Relaxed structures from a DFT study of the aqueous equilibrium [As(OH)3] + C2H4O2 ⇌ [As(C2H3O2)(OH)2] + H2O; ligand, in any protonation state: acetate

They can include metastable forms and fragments. Learned potentials proposed many of the starting structures.

A dissolved species (1 As, 2 C, 5 H and 4 O atoms, singlet), relaxed in B3LYP-D4 in a continuum of water:
12
pbc="F F F"
As -1.702 0.058 1.111
O -0.429 0.114 -0.325
C 0.727 0.716 -0.088
C 1.645 0.75 -1.277
O 1.008 1.185 1.012
H 1.91 -0.283 -1.553
H 2.555 1.317 -1.045
H 1.125 1.197 -2.138
O -1.004 -1.423 1.872
O -2.886 -0.819 0.105
H -2.529 -1.641 -0.279
H -0.419 -1.17 2.607

A dissolved species (1 As, 2 C, 5 H and 4 O atoms, singlet), relaxed in B3LYP-D4 in a continuum of water:
12
pbc="F F F"
As 0.03 -1.695 1.111
O 1.326 0.916 0.867
C 0.739 0.664 -0.182
C 0.755 1.554 -1.393
O 0.022 -0.439 -0.34
H -0.278 1.82 -1.667
H 1.189 1.004 -2.242
H 1.338 2.462 -1.196
O -1.258 -0.852 2.055
O -1.089 -2.788 0.255
H -0.853 -0.293 2.741
H -1.922 -2.354 -0.008

A dissolved species (1 As, 2 C, 5 H and 4 O atoms, singlet), relaxed in B3LYP-D4 in a continuum of water:
12
pbc="F F F"
As 1.709 -0.694 0.787
O -0.011 -0.358 0.015
C -0.732 0.646 0.495
C -2.088 0.767 -0.143
O -0.314 1.396 1.371
H -1.966 0.931 -1.225
H -2.64 -0.177 -0.013
H -2.649 1.598 0.301
O 2.594 0.489 -0.221
O 1.946 -2.085 -0.333
H 1.769 -2.919 0.136
H 2.382 0.406 -1.169

A dissolved species (1 As, 2 C, 5 H and 4 O atoms, singlet), relaxed in B3LYP-D4 in a continuum of water:
12
pbc="F F F"
As 2.173 -0.036 -0.465
O 0.587 -0.438 0.527
C -0.595 0.15 0.394
C -1.659 -0.45 1.269
O -0.792 1.098 -0.363
H -1.365 -0.334 2.324
H -1.737 -1.529 1.066
H -2.623 0.041 1.094
O 1.865 1.704 -0.724
O 1.51 -0.554 -2.067
H 0.894 1.833 -0.822
H 1.744 -1.484 -2.234

A dissolved species with 12 outer waters (1 As, 2 C, 29 H and 16 O atoms, singlet), relaxed in B3LYP-D4 in a continuum of water:
48
pbc="F F F"
As -2.495 -0.14 0.597
O -2.164 1.171 -0.806
C -1.531 2.274 -0.489
C -1.225 3.174 -1.651
O -1.203 2.538 0.674
H -0.581 2.632 -2.36
H -0.723 4.088 -1.311
H -2.159 3.424 -2.177
O -0.823 -0.809 0.477
O -3.291 -1.257 -0.498
H -2.764 -1.594 -1.298
H -0.247 -0.443 1.218
O 0.726 0.059 2.446
H 0.924 -0.804 2.884
H 0.051 0.531 2.986
O 0.659 4.304 1.663
H 0.309 4.596 2.519
H -0.067 3.774 1.26
O 1.268 -2.531 3.202
H 0.702 -2.932 3.878
H 0.956 -2.912 2.347
O -2.121 -2.264 -2.604
H -1.552 -3.018 -2.316
H -1.529 -1.63 -3.075
O 2.582 -2.364 -0.807
H 2.09 -1.559 -1.113
H 3.303 -2.025 -0.256
O 2.262 2.072 -1.03
H 3.162 2.045 -1.39
H 2.377 2.092 -0.043
O -0.522 -0.363 -3.794
H 0.02 -0.686 -4.53
H 0.103 -0.276 -3.028
O 2.412 2.145 1.679
H 1.824 2.928 1.795
H 1.875 1.378 1.981
O -0.619 -4.401 -1.689
H -0.272 -4.107 -0.812
H -1.201 -5.151 -1.492
O 0.987 -0.27 -1.555
H 0.295 -0.389 -0.864
H 1.429 0.595 -1.357
O 0.426 -3.285 0.629
H 1.259 -3.013 0.168
H -0.14 -2.483 0.564
O -1.28 1.697 3.365
H -2.097 1.226 3.588
H -1.394 1.96 2.426
